Relaxed structures from a DFT study of a vacancy of Mo beside a vacancy of Te in free-standing monolayer 2H-MoTe2

They can include metastable forms and reference structures, such as a clean host or a free molecule. Learned potentials proposed many of the starting structures, and made any amorphous part.

A slab (Mo35Te71, charge +1, net moment 5 μB), relaxed in r2SCAN+rVV10:
106
Lattice="21.2375 0 0 -10.6187 18.3922 0 0 0 20" pbc="T T F"
Te 3.628 2.036 8
Te 1.761 5.215 8.034
Te 6.959 14.227 8.013
Te 10.679 14.254 7.998
Te 7.108 2.047 8.138
Te 17.589 2.12 8.101
Te -5.28 11.216 8.142
Te 5.277 11.216 8.15
Te 8.827 11.241 8.142
Te 12.398 11.226 8.127
Te -7.004 14.264 8.052
Te -3.494 14.289 8.145
Te -8.749 17.34 8.109
Te -5.221 17.343 8.064
Te -1.725 17.366 8.139
Te 10.618 2.051 8.161
Te 14.13 2.061 8.183
Te -1.772 5.04 8.181
Te 5.293 5.129 8.161
Te 8.84 5.119 8.153
Te 12.368 5.125 8.162
Te 15.909 5.134 8.205
Te -3.535 8.16 8.166
Te -0.012 8.152 8.211
Te 3.534 8.201 8.15
Te 7.066 8.18 8.15
Te 10.609 8.179 8.154
Te 14.153 8.181 8.154
Te -1.749 11.226 8.161
Te 1.769 11.24 8.167
Te 0.027 14.302 8.167
Te 3.54 14.322 8.182
Te 1.8 17.385 8.175
Te 5.389 17.417 8.191
Te 8.902 17.337 8.493
Te 0.058 1.935 8.678
Mo 3.662 0.022 9.84
Mo 2.032 3.254 9.815
Mo 8.781 15.057 9.751
Mo -8.783 15.244 9.836
Mo 5.295 3.039 9.908
Mo 8.847 3.075 9.949
Mo 7.073 6.144 9.947
Mo 3.487 6.159 9.94
Mo 8.835 9.205 9.942
Mo 12.384 9.208 9.942
Mo -3.522 12.249 9.945
Mo -7.059 12.269 9.908
Mo 7.037 12.281 9.925
Mo 10.623 12.296 9.893
Mo -5.306 15.329 9.896
Mo -1.743 15.336 9.947
Mo -3.514 18.375 9.919
Mo 10.631 0.006 9.959
Mo 14.184 0.018 9.975
Mo 17.629 0.289 10.028
Mo 12.362 3.089 9.968
Mo 15.887 3.073 9.998
Mo 19.151 3.062 10.043
Mo -3.519 6.138 9.979
Mo 0.015 6.056 9.973
Mo 10.6 6.141 9.957
Mo 14.117 6.16 9.968
Mo -1.791 9.196 9.974
Mo 1.786 9.203 9.969
Mo 5.3 9.193 9.96
Mo 15.928 9.188 9.956
Mo 0.008 12.258 9.968
Mo 3.543 12.26 9.963
Mo 1.782 15.343 9.971
Mo 5.357 15.331 9.953
Te 20.105 0.769 11.149
Te -8.874 17.391 11.465
Te 3.507 1.998 11.711
Te 7.062 2.036 11.717
Te 5.283 5.092 11.703
Te -0.001 8.152 11.738
Te 10.608 8.198 11.742
Te -5.313 11.25 11.731
Te 8.854 11.278 11.699
Te 12.38 11.28 11.705
Te -7.063 14.312 11.703
Te -3.541 14.314 11.715
Te 3.562 14.317 11.748
Te 7.115 14.325 11.744
Te 10.616 14.393 11.661
Te -5.301 17.359 11.705
Te -1.765 17.374 11.745
Te 10.594 2.05 11.758
Te 14.094 2.054 11.774
Te -1.771 5.079 11.806
Te 1.77 5.071 11.784
Te 8.829 5.116 11.751
Te 12.356 5.133 11.768
Te 15.895 5.166 11.757
Te -3.549 8.181 11.775
Te 3.539 8.171 11.765
Te 7.078 8.179 11.752
Te 14.139 8.206 11.758
Te -1.77 11.244 11.765
Te 1.775 11.243 11.768
Te 5.314 11.241 11.752
Te 0.007 14.31 11.759
Te 1.784 17.384 11.765
Te 5.377 17.39 11.771
Te 17.489 2.16 12.002

A slab (Mo35Te71, charge +1, net moment 1 μB), relaxed in r2SCAN+rVV10:
106
Lattice="21.2375 0 0 -10.6187 18.3922 0 0 0 20" pbc="T T F"
Te 14.073 1.943 8.125
Te 1.798 5.203 8.104
Te -3.505 8.329 8.121
Te 17.658 1.844 8.194
Te 10.597 2.039 8.21
Te 3.467 2.1 8.162
Te 7.043 2.058 8.21
Te 5.33 5.12 8.203
Te 8.879 5.106 8.207
Te 12.472 5.072 8.212
Te -1.647 5.273 8.162
Te 10.668 8.14 8.212
Te 14.23 8.117 8.209
Te 3.568 8.195 8.225
Te 7.11 8.169 8.195
Te 0.017 8.276 8.204
Te 5.322 11.234 8.199
Te 8.865 11.207 8.21
Te 12.413 11.2 8.205
Te -5.318 11.269 8.215
Te -1.768 11.326 8.194
Te 1.773 11.274 8.194
Te 10.624 14.242 8.175
Te -7.103 14.315 8.168
Te -0.035 14.334 8.197
Te 3.518 14.282 8.205
Te 7.067 14.267 8.183
Te -3.59 14.356 8.214
Te 1.716 17.34 8.204
Te 5.251 17.282 8.176
Te -5.414 17.411 8.2
Te -1.83 17.394 8.202
Te 16.151 4.994 8.314
Te 8.966 17.337 8.324
Te -9.067 17.43 8.377
Mo 7.006 0.012 10
Mo 3.479 0.104 10
Te -0.398 2.406 9.999
Mo 15.78 2.77 10
Mo 12.414 3.021 10
Mo 5.273 3.095 10
Mo 8.833 3.065 10
Mo 1.922 3.333 10
Mo 18.241 3.804 10
Mo 3.545 6.119 10
Mo 7.101 6.138 10
Mo 10.679 6.092 10
Mo 14.264 6.071 10
Mo 0.171 6.237 10
Mo -3.339 6.442 10
Mo -5.268 9.202 10
Mo 5.355 9.204 10
Mo 8.882 9.163 10
Mo 12.454 9.154 10
Mo -1.786 9.297 10
Mo 1.783 9.252 10
Mo 3.544 12.249 10
Mo 7.086 12.244 10
Mo 10.642 12.225 10
Mo -7.094 12.287 10
Mo -3.548 12.308 10
Mo 0.003 12.305 10
Mo 8.861 15.185 10
Mo 12.372 15.233 10
Mo 1.74 15.31 10
Mo 5.297 15.284 10
Mo -5.396 15.366 10
Mo -1.805 15.361 10
Mo 7.021 18.194 10
Mo 3.495 18.349 10
Mo -0.044 18.385 10
Te -9.067 17.43 11.623
Te 16.151 4.994 11.686
Te 8.966 17.337 11.677
Te 17.658 1.844 11.806
Te 10.597 2.039 11.79
Te 3.467 2.1 11.837
Te 7.043 2.058 11.79
Te 5.33 5.12 11.797
Te 8.879 5.106 11.793
Te 12.472 5.072 11.788
Te -1.647 5.273 11.839
Te 10.668 8.14 11.788
Te 14.23 8.117 11.792
Te 3.568 8.195 11.775
Te 7.11 8.169 11.805
Te 0.017 8.277 11.796
Te 5.322 11.234 11.801
Te 8.865 11.207 11.79
Te 12.413 11.2 11.795
Te -5.318 11.269 11.785
Te -1.768 11.326 11.806
Te 1.773 11.274 11.806
Te 10.624 14.242 11.825
Te -7.103 14.315 11.832
Te -0.035 14.334 11.803
Te 3.518 14.282 11.795
Te 7.067 14.267 11.817
Te -3.59 14.356 11.786
Te 1.716 17.34 11.796
Te 5.251 17.282 11.824
Te -5.414 17.411 11.8
Te -1.83 17.394 11.798
Te 14.073 1.943 11.875
Te 1.798 5.202 11.896
Te -3.505 8.329 11.879

A slab (Mo35Te71), relaxed in HSE06:
106
Lattice="21.0747 0 0 -10.5374 18.2512 0 0 0 20" pbc="T T F"
Te -1.705 5.133 8.143
Te 1.688 5.184 8.08
Te -8.696 17.141 8.13
Te -5.206 17.211 8.098
Te 6.974 2.033 8.196
Te 10.55 2.039 8.209
Te 15.865 5.043 8.24
Te 5.222 5.077 8.178
Te 8.766 5.058 8.217
Te 12.322 5.052 8.233
Te -3.505 8.11 8.231
Te 3.51 8.137 8.215
Te 7.015 8.102 8.209
Te 10.534 8.084 8.207
Te 14.062 8.083 8.212
Te -0.004 8.188 8.205
Te -5.256 11.137 8.188
Te 8.763 11.126 8.233
Te 12.292 11.117 8.208
Te -1.75 11.183 8.206
Te 1.763 11.193 8.214
Te 5.265 11.155 8.217
Te 10.519 14.139 8.186
Te -7.01 14.173 8.169
Te -3.498 14.197 8.197
Te 0.012 14.221 8.203
Te 3.525 14.215 8.242
Te 6.994 14.165 8.244
Te 5.328 17.236 8.217
Te -1.753 17.259 8.213
Te 1.785 17.262 8.237
Te 14.138 2.035 8.251
Te 3.277 2.076 8.255
Te 17.822 2.023 8.433
Te 8.906 17.188 8.43
Mo 5.197 3.07 9.947
Mo 1.416 3.389 9.945
Mo -6.983 18.124 9.868
Mo 10.537 0.028 10
Te 0 1.262 10
Mo 8.758 3.021 9.988
Mo 12.316 3.021 10.012
Mo -3.456 6.079 10.025
Mo 3.456 6.079 9.975
Mo 6.979 6.072 9.986
Mo 10.537 6.069 10
Mo 14.095 6.072 10.013
Mo 0 6.158 10
Mo -5.273 9.129 9.996
Mo 5.273 9.129 10.003
Mo 8.78 9.089 10.004
Mo 12.295 9.089 9.995
Mo -1.754 9.167 10.002
Mo 1.754 9.167 9.998
Mo -7.004 12.141 9.972
Mo 7.003 12.141 10.027
Mo 10.537 12.14 9.999
Mo -3.519 12.171 9.986
Mo 0 12.202 10
Mo 3.519 12.171 10.014
Mo 8.79 15.093 10.016
Mo 12.283 15.094 9.983
Mo -5.269 15.236 9.956
Mo -1.75 15.221 9.988
Mo 1.75 15.221 10.011
Mo 5.269 15.236 10.043
Mo -3.567 18.247 9.976
Mo 3.567 18.246 10.024
Mo 15.878 3.069 10.053
Mo -1.415 3.389 10.056
Mo 6.984 18.124 10.132
Te 3.253 2.022 11.567
Te -8.907 17.189 11.569
Te 6.937 2.035 11.749
Te 17.798 2.076 11.746
Te 10.525 2.039 11.791
Te 14.101 2.033 11.804
Te 5.21 5.044 11.76
Te 8.752 5.052 11.767
Te 12.308 5.058 11.783
Te 15.853 5.077 11.822
Te -3.51 8.137 11.784
Te 3.505 8.11 11.768
Te 7.013 8.083 11.788
Te 10.54 8.084 11.793
Te 14.059 8.102 11.791
Te 0.004 8.188 11.795
Te 5.256 11.137 11.811
Te 8.783 11.117 11.791
Te 12.311 11.126 11.767
Te -5.265 11.155 11.782
Te -1.763 11.193 11.786
Te 1.75 11.183 11.794
Te 10.555 14.139 11.812
Te -6.995 14.166 11.755
Te -3.525 14.215 11.757
Te -0.012 14.221 11.796
Te 3.498 14.197 11.803
Te 7.009 14.173 11.831
Te -5.328 17.235 11.783
Te -1.785 17.262 11.763
Te 1.753 17.259 11.787
Te 1.705 5.134 11.857
Te -1.688 5.184 11.92
Te 8.696 17.14 11.869
Te 5.206 17.211 11.901

A slab (Mo35Te71), relaxed in HSE06:
106
Lattice="21.0747 0 0 -10.5374 18.2512 0 0 0 20" pbc="T T F"
Te 13.967 1.924 8.137
Te 1.785 5.204 8.081
Te -3.479 8.28 8.129
Te 17.534 1.818 8.223
Te 6.973 2.041 8.216
Te 10.513 2.023 8.216
Te 3.401 2.073 8.221
Te 12.378 5.031 8.224
Te 5.272 5.081 8.204
Te 8.801 5.062 8.221
Te -1.618 5.26 8.202
Te 3.534 8.149 8.243
Te 7.048 8.103 8.203
Te 10.583 8.069 8.215
Te 14.122 8.053 8.221
Te 0.018 8.246 8.205
Te 8.787 11.106 8.223
Te 12.317 11.103 8.221
Te -5.277 11.187 8.215
Te 1.759 11.212 8.198
Te 5.276 11.155 8.199
Te -1.757 11.254 8.205
Te 10.537 14.09 8.154
Te -7.072 14.209 8.202
Te -3.568 14.248 8.219
Te -0.036 14.235 8.201
Te 3.494 14.181 8.213
Te 7.031 14.163 8.213
Te 1.707 17.21 8.215
Te 5.227 17.152 8.186
Te -5.375 17.268 8.19
Te -1.823 17.265 8.217
Te 16.038 4.952 8.321
Te 8.954 17.19 8.345
Te -9.019 17.275 8.372
Mo 3.446 0.026 9.999
Mo 6.93 0.012 9.999
Mo 10.495 -0.001 10
Te -0.422 2.446 10.004
Mo 15.659 2.747 10.003
Mo 8.757 3.031 9.999
Mo 12.314 2.995 10.001
Mo 5.233 3.084 9.998
Mo 1.856 3.413 10
Mo 18.101 3.786 10.003
Mo 10.594 6.042 10
Mo 14.16 6.022 10.002
Mo 3.509 6.075 9.999
Mo 7.026 6.087 9.999
Mo 0.208 6.24 10.001
Mo -3.327 6.413 10.002
Mo -5.229 9.144 10.001
Mo 5.316 9.148 9.999
Mo 8.813 9.073 10
Mo 12.351 9.066 10.001
Mo -1.774 9.243 10.001
Mo 1.759 9.217 10
Mo 7.016 12.136 10
Mo 10.55 12.118 10
Mo -7.027 12.178 10
Mo -3.529 12.219 10
Mo 0.004 12.229 10
Mo 3.518 12.164 10
Mo 8.858 15.05 10.001
Mo 12.193 15.08 10
Mo -1.794 15.241 9.999
Mo 1.724 15.195 10.001
Mo 5.248 15.177 10.001
Mo -5.343 15.265 9.999
Mo 7.003 18.026 10.003
Mo 3.473 18.208 10.002
Te -9.016 17.276 11.628
Te 16.038 4.953 11.684
Te 8.955 17.19 11.659
Te 17.533 1.818 11.784
Te 6.973 2.041 11.782
Te 10.511 2.023 11.784
Te 3.404 2.073 11.777
Te 12.376 5.032 11.778
Te 5.273 5.08 11.793
Te 8.799 5.062 11.777
Te -1.617 5.262 11.803
Te 3.535 8.149 11.755
Te 7.047 8.102 11.795
Te 10.582 8.069 11.785
Te 14.122 8.053 11.781
Te 0.019 8.247 11.795
Te 8.786 11.105 11.777
Te 12.317 11.103 11.78
Te -5.277 11.188 11.786
Te 1.759 11.212 11.802
Te 5.276 11.154 11.8
Te -1.757 11.255 11.795
Te 10.537 14.09 11.847
Te -7.072 14.21 11.798
Te -3.568 14.249 11.779
Te -0.037 14.235 11.799
Te 3.493 14.18 11.788
Te 7.031 14.161 11.788
Te 1.705 17.21 11.786
Te 5.226 17.151 11.818
Te -5.375 17.269 11.807
Te -1.824 17.265 11.781
Te 13.965 1.924 11.867
Te 1.787 5.206 11.918
Te -3.478 8.281 11.873

A slab (Mo35Te71, net moment 4 μB), relaxed in HSE06:
106
Lattice="21.0747 0 0 -10.5374 18.2512 0 0 0 20" pbc="T T F"
Te 3.539 2.002 8.132
Te 17.536 2.002 8.132
Te -1.753 5.105 8.107
Te 1.753 5.105 8.106
Te -6.976 14.166 8.132
Te 6.976 14.166 8.133
Te 7.042 2.011 8.192
Te 10.538 2.026 8.224
Te 14.033 2.011 8.193
Te 8.777 5.064 8.205
Te 12.298 5.064 8.205
Te -3.515 8.14 8.181
Te 3.515 8.14 8.181
Te 7.024 8.105 8.194
Te 10.537 8.109 8.24
Te 14.051 8.105 8.194
Te -5.263 11.147 8.237
Te 5.263 11.147 8.237
Te -1.751 11.163 8.192
Te 1.751 11.163 8.193
Te 8.772 11.151 8.208
Te 12.303 11.151 8.208
Te -3.509 14.199 8.214
Te 0 14.194 8.223
Te 3.509 14.199 8.214
Te -5.296 17.225 8.221
Te -1.758 17.237 8.206
Te 1.758 17.237 8.207
Te 5.296 17.225 8.222
Te 5.236 5.065 8.283
Te 15.839 5.065 8.283
Te 0 8.085 8.292
Te 10.538 14.199 8.276
Te -8.916 17.239 8.353
Te 8.916 17.239 8.354
Mo 3.519 0.051 10
Mo 17.555 0.051 10.001
Te 0 1.857 10.008
Mo 5.288 2.951 10
Mo 8.767 3.039 10
Mo 12.308 3.039 10
Mo 15.787 2.951 10.001
Mo 2.116 3.29 10.001
Mo 18.959 3.29 10.001
Mo 0 5.941 9.999
Mo 7.049 6.104 10
Mo 10.537 6.051 10
Mo 14.026 6.104 10
Mo -3.409 6.159 10
Mo 3.409 6.159 10
Mo 5.271 9.09 10
Mo 8.748 9.132 10
Mo 12.327 9.132 10
Mo 15.804 9.09 10
Mo -1.813 9.163 9.999
Mo 1.813 9.163 9.999
Mo 0 12.149 9.999
Mo 10.538 12.117 10.001
Mo -7.028 12.195 10
Mo -3.483 12.174 9.999
Mo 3.483 12.174 10
Mo 7.028 12.195 10
Mo -8.62 15.115 10.001
Mo 8.621 15.115 10.001
Mo -5.295 15.184 9.999
Mo -1.761 15.221 9.999
Mo 1.761 15.221 10
Mo 5.295 15.184 10
Mo -3.51 18.249 10
Mo 0 18.239 10
Mo 3.51 18.249 10
Te -8.915 17.238 11.649
Te 8.915 17.238 11.649
Te 5.236 5.065 11.717
Te 15.839 5.065 11.718
Te 0 8.086 11.707
Te 10.538 14.199 11.725
Te 7.042 2.01 11.807
Te 10.537 2.026 11.777
Te 14.032 2.011 11.808
Te 8.777 5.063 11.796
Te 12.297 5.064 11.796
Te -3.514 8.141 11.818
Te 3.514 8.14 11.818
Te 7.023 8.105 11.806
Te 10.537 8.109 11.761
Te 14.051 8.105 11.806
Te -5.262 11.147 11.763
Te 5.262 11.147 11.763
Te -1.751 11.163 11.806
Te 1.751 11.163 11.806
Te 8.772 11.151 11.793
Te 12.303 11.151 11.793
Te -3.508 14.199 11.785
Te 0 14.194 11.776
Te 3.509 14.199 11.785
Te -5.295 17.225 11.778
Te -1.758 17.237 11.793
Te 1.758 17.237 11.793
Te 5.295 17.225 11.779
Te 3.539 2.002 11.869
Te 17.536 2.002 11.87
Te -1.752 5.106 11.894
Te 1.752 5.106 11.893
Te -6.975 14.166 11.868
Te 6.976 14.166 11.868

A slab (Mo35Te71, net moment 2 μB), relaxed in HSE06:
106
Lattice="21.0747 0 0 -10.5374 18.2512 0 0 0 20" pbc="T T F"
Te 3.505 2.033 8.135
Te -1.772 5.17 8.101
Te 1.77 5.171 8.104
Te -6.981 14.139 8.15
Te 6.974 14.132 8.141
Te 7.014 2.021 8.221
Te 10.538 2.031 8.249
Te 14.07 2.025 8.229
Te 17.587 2.022 8.151
Te 8.776 5.06 8.244
Te 12.3 5.06 8.246
Te 15.827 5.073 8.25
Te -3.519 8.146 8.222
Te 7.021 8.096 8.237
Te 14.053 8.096 8.24
Te 3.518 8.15 8.215
Te 8.767 11.123 8.25
Te 12.306 11.121 8.249
Te -1.756 11.18 8.228
Te 1.754 11.182 8.226
Te -3.515 14.205 8.243
Te -0.001 14.21 8.244
Te 3.514 14.204 8.245
Te -5.335 17.226 8.231
Te -1.767 17.248 8.233
Te 1.769 17.249 8.233
Te 5.32 17.217 8.217
Te 5.247 5.072 8.261
Te 10.537 8.096 8.275
Te 0.002 8.152 8.255
Te -5.267 11.146 8.268
Te 5.264 11.142 8.264
Te 10.543 14.137 8.297
Te 8.939 17.139 8.283
Te -8.955 17.154 8.277
Te 0.013 1.965 8.532
Mo -1.791 3.23 9.882
Mo 1.83 3.224 9.884
Mo 3.41 0.045 9.957
Mo 6.993 0.001 10.009
Mo 10.539 0 10.024
Mo 17.644 0.011 9.956
Mo 5.228 2.996 9.996
Mo 8.758 3.034 10.028
Mo 12.317 3.033 10.028
Mo 15.859 3.014 9.998
Mo -0.002 6.039 9.973
Mo 10.538 6.05 10.041
Mo -3.455 6.117 10.005
Mo 3.442 6.133 10.003
Mo 7.026 6.084 10.03
Mo 14.056 6.079 10.031
Mo 5.269 9.096 10.034
Mo 8.75 9.109 10.044
Mo 12.322 9.107 10.045
Mo 15.803 9.099 10.036
Mo -1.782 9.162 10.019
Mo 1.787 9.166 10.018
Mo 10.538 12.077 10.04
Mo -7.031 12.185 10.038
Mo -3.495 12.179 10.032
Mo 0 12.172 10.027
Mo 3.496 12.176 10.03
Mo 7.023 12.183 10.036
Mo -8.624 15.099 10.01
Mo 8.617 15.069 10.009
Mo -5.317 15.18 10.016
Mo -1.763 15.23 10.024
Mo 1.761 15.23 10.023
Mo 5.319 15.19 10.014
Mo 3.555 18.247 10.009
Te 8.993 17.248 11.617
Te -9.018 17.274 11.615
Te 17.707 2.033 11.749
Te 10.541 14.173 11.741
Te 6.98 2.017 11.803
Te 10.538 2.026 11.807
Te 14.104 2.02 11.798
Te 3.384 2.05 11.766
Te -1.713 5.075 11.812
Te 1.715 5.077 11.808
Te 5.218 5.053 11.76
Te 8.766 5.05 11.825
Te 12.309 5.05 11.824
Te 15.855 5.054 11.775
Te -3.499 8.115 11.819
Te 0.002 8.103 11.754
Te 3.498 8.119 11.823
Te 7.01 8.087 11.838
Te 10.536 8.092 11.814
Te 14.063 8.087 11.838
Te -5.261 11.148 11.805
Te 5.259 11.143 11.805
Te 8.764 11.132 11.833
Te 12.308 11.13 11.836
Te -1.752 11.168 11.826
Te 1.751 11.17 11.826
Te -3.523 14.218 11.806
Te -0.001 14.214 11.806
Te 3.522 14.217 11.801
Te 5.364 17.249 11.769
Te -5.377 17.258 11.756
Te -1.781 17.255 11.806
Te 1.782 17.255 11.805
Te -6.988 14.171 11.895
Te 6.98 14.163 11.899

A slab (Mo35Te71), relaxed in HSE06:
106
Lattice="21.0747 0 0 -10.5374 18.2512 0 0 0 20" pbc="T T F"
Te -1.771 5.199 8.125
Te 1.771 5.198 8.125
Te 3.474 2.03 8.169
Te 17.6 2.032 8.168
Te 3.522 8.164 8.25
Te 10.538 14.035 8.239
Te -7.054 14.151 8.236
Te 7.055 14.151 8.236
Te 6.996 2.019 8.256
Te 10.537 2.022 8.28
Te 14.079 2.019 8.255
Te 8.771 5.045 8.282
Te 12.304 5.045 8.282
Te 5.237 5.066 8.285
Te 15.837 5.067 8.285
Te 7.018 8.083 8.277
Te 10.537 8.066 8.3
Te 14.057 8.084 8.277
Te -3.522 8.164 8.25
Te 0 8.178 8.278
Te 8.77 11.085 8.291
Te 12.305 11.085 8.291
Te -5.274 11.152 8.286
Te -1.762 11.202 8.261
Te 1.762 11.202 8.261
Te 5.274 11.151 8.286
Te -3.547 14.219 8.278
Te 0 14.229 8.277
Te 3.548 14.219 8.278
Te -9.03 17.144 8.273
Te 9.029 17.144 8.272
Te -5.382 17.239 8.257
Te 5.383 17.239 8.257
Te -1.785 17.253 8.27
Te 1.785 17.253 8.269
Te 0 2.007 8.53
Mo -1.799 3.248 9.902
Mo 1.799 3.247 9.902
Mo 3.324 0.026 9.978
Mo 6.956 0.002 10.04
Mo 14.119 0.002 10.039
Mo 17.751 0.028 9.977
Mo 5.204 2.995 10.026
Mo 15.871 2.997 10.026
Mo -3.449 6.137 10.032
Mo 0 6.067 9.995
Mo 3.448 6.137 10.032
Mo -1.783 9.179 10.047
Mo 1.784 9.179 10.047
Mo 8.836 15.064 10.042
Mo 12.24 15.065 10.042
Mo -5.352 15.21 10.046
Mo 5.352 15.209 10.045
Mo 8.752 3.017 10.062
Mo 12.322 3.017 10.061
Mo 10.537 6.034 10.076
Mo 7.011 6.064 10.064
Mo 14.064 6.064 10.064
Mo 5.272 9.114 10.067
Mo 8.765 9.071 10.081
Mo 12.31 9.071 10.081
Mo 15.803 9.114 10.067
Mo 10.538 12.074 10.077
Mo -3.518 12.187 10.062
Mo 0 12.194 10.057
Mo 3.519 12.187 10.062
Mo 7.031 12.155 10.07
Mo 14.044 12.154 10.07
Mo -1.779 15.234 10.054
Mo 1.78 15.234 10.054
Mo 0 18.248 10.056
Te -9.069 17.263 11.688
Te 9.068 17.263 11.687
Te 3.341 2.044 11.778
Te 6.958 2.013 11.833
Te 10.538 2.016 11.841
Te 14.117 2.013 11.832
Te 17.734 2.045 11.778
Te 5.203 5.045 11.798
Te 15.871 5.046 11.799
Te -1.708 5.096 11.833
Te 1.708 5.096 11.833
Te -3.498 8.13 11.849
Te 0 8.124 11.784
Te 3.498 8.13 11.849
Te -5.266 11.153 11.85
Te 5.266 11.153 11.849
Te -3.555 14.232 11.831
Te 0 14.231 11.834
Te 3.556 14.232 11.831
Te -5.431 17.275 11.783
Te -1.799 17.259 11.83
Te 1.8 17.259 11.83
Te 5.432 17.276 11.781
Te 8.759 5.034 11.856
Te 12.316 5.034 11.856
Te 7.004 8.074 11.868
Te 10.537 8.061 11.862
Te 14.071 8.074 11.868
Te 8.765 11.096 11.864
Te 12.31 11.095 11.864
Te -1.757 11.189 11.85
Te 1.758 11.189 11.85
Te 10.538 14.079 11.875
Te -7.059 14.182 11.871
Te 7.06 14.183 11.871

A slab (Mo35Te71, charge -1, net moment 1 μB), relaxed in r2SCAN+rVV10:
106
Lattice="21.2375 0 0 -10.6187 18.3922 0 0 0 20" pbc="T T F"
Te -1.708 5.198 8.107
Te 1.708 5.198 8.107
Te -5.292 17.361 8.149
Te 5.293 17.36 8.149
Te 7.006 2.053 8.219
Te 10.619 2.056 8.207
Te 14.232 2.052 8.219
Te 5.253 5.101 8.205
Te 8.826 5.098 8.22
Te 12.411 5.098 8.22
Te 15.985 5.1 8.205
Te -3.533 8.19 8.215
Te 3.533 8.191 8.215
Te 7.067 8.162 8.208
Te 10.619 8.154 8.202
Te 14.171 8.161 8.208
Te 0 8.251 8.197
Te -5.297 11.237 8.193
Te 5.298 11.237 8.193
Te 8.841 11.22 8.218
Te 12.398 11.219 8.217
Te -1.769 11.273 8.204
Te 1.769 11.273 8.204
Te -7.06 14.29 8.215
Te -3.534 14.315 8.211
Te 0.001 14.329 8.197
Te 3.535 14.314 8.211
Te 7.062 14.29 8.215
Te 10.621 14.26 8.173
Te -1.778 17.391 8.216
Te 1.779 17.391 8.216
Te 3.279 2.065 8.338
Te 17.96 2.064 8.338
Te -8.844 17.317 8.261
Te 8.844 17.316 8.261
Mo 10.619 0.023 10
Te 0.001 1.255 9.999
Mo 12.414 3.05 10
Mo 5.228 3.092 10
Mo 8.824 3.05 10
Mo 16.01 3.092 10
Mo -1.41 3.411 10
Mo 1.412 3.411 10
Mo -3.482 6.136 10
Mo 3.482 6.136 10
Mo 7.033 6.123 10
Mo 10.619 6.122 10
Mo 14.205 6.122 10
Mo 0 6.212 10
Mo -5.306 9.207 10
Mo -1.766 9.237 10
Mo 1.766 9.238 10
Mo 5.307 9.208 10
Mo 8.849 9.167 10
Mo 12.389 9.166 10
Mo -7.047 12.235 10
Mo 7.048 12.236 10
Mo -3.543 12.266 10
Mo 0 12.295 10
Mo 3.543 12.265 10
Mo 10.621 12.25 10
Mo 8.883 15.229 10
Mo 12.359 15.23 10
Mo -1.761 15.336 10
Mo 1.762 15.336 10
Mo -5.29 15.358 10
Mo 5.291 15.357 10
Mo -7.019 18.265 10
Mo 7.02 18.264 10
Mo -3.578 18.388 10
Mo 3.58 18.387 10
Te 3.279 2.065 11.662
Te 17.96 2.064 11.662
Te -8.843 17.317 11.739
Te 8.845 17.317 11.739
Te 7.006 2.053 11.781
Te 10.619 2.056 11.794
Te 14.232 2.053 11.781
Te 5.253 5.101 11.795
Te 8.826 5.098 11.781
Te 12.411 5.098 11.781
Te 15.985 5.1 11.796
Te -3.533 8.19 11.786
Te 3.533 8.19 11.785
Te 7.067 8.162 11.793
Te 10.619 8.154 11.799
Te 14.171 8.161 11.793
Te 0 8.251 11.804
Te -5.297 11.237 11.807
Te 5.298 11.237 11.807
Te 8.841 11.22 11.783
Te 12.398 11.219 11.784
Te -1.769 11.273 11.797
Te 1.769 11.273 11.797
Te -7.059 14.29 11.786
Te -3.534 14.315 11.79
Te 0.001 14.329 11.803
Te 3.535 14.314 11.79
Te 7.062 14.291 11.786
Te 10.621 14.26 11.828
Te -1.778 17.391 11.784
Te 1.779 17.391 11.784
Te -1.708 5.197 11.893
Te 1.708 5.198 11.893
Te -5.292 17.361 11.851
Te 5.293 17.36 11.851
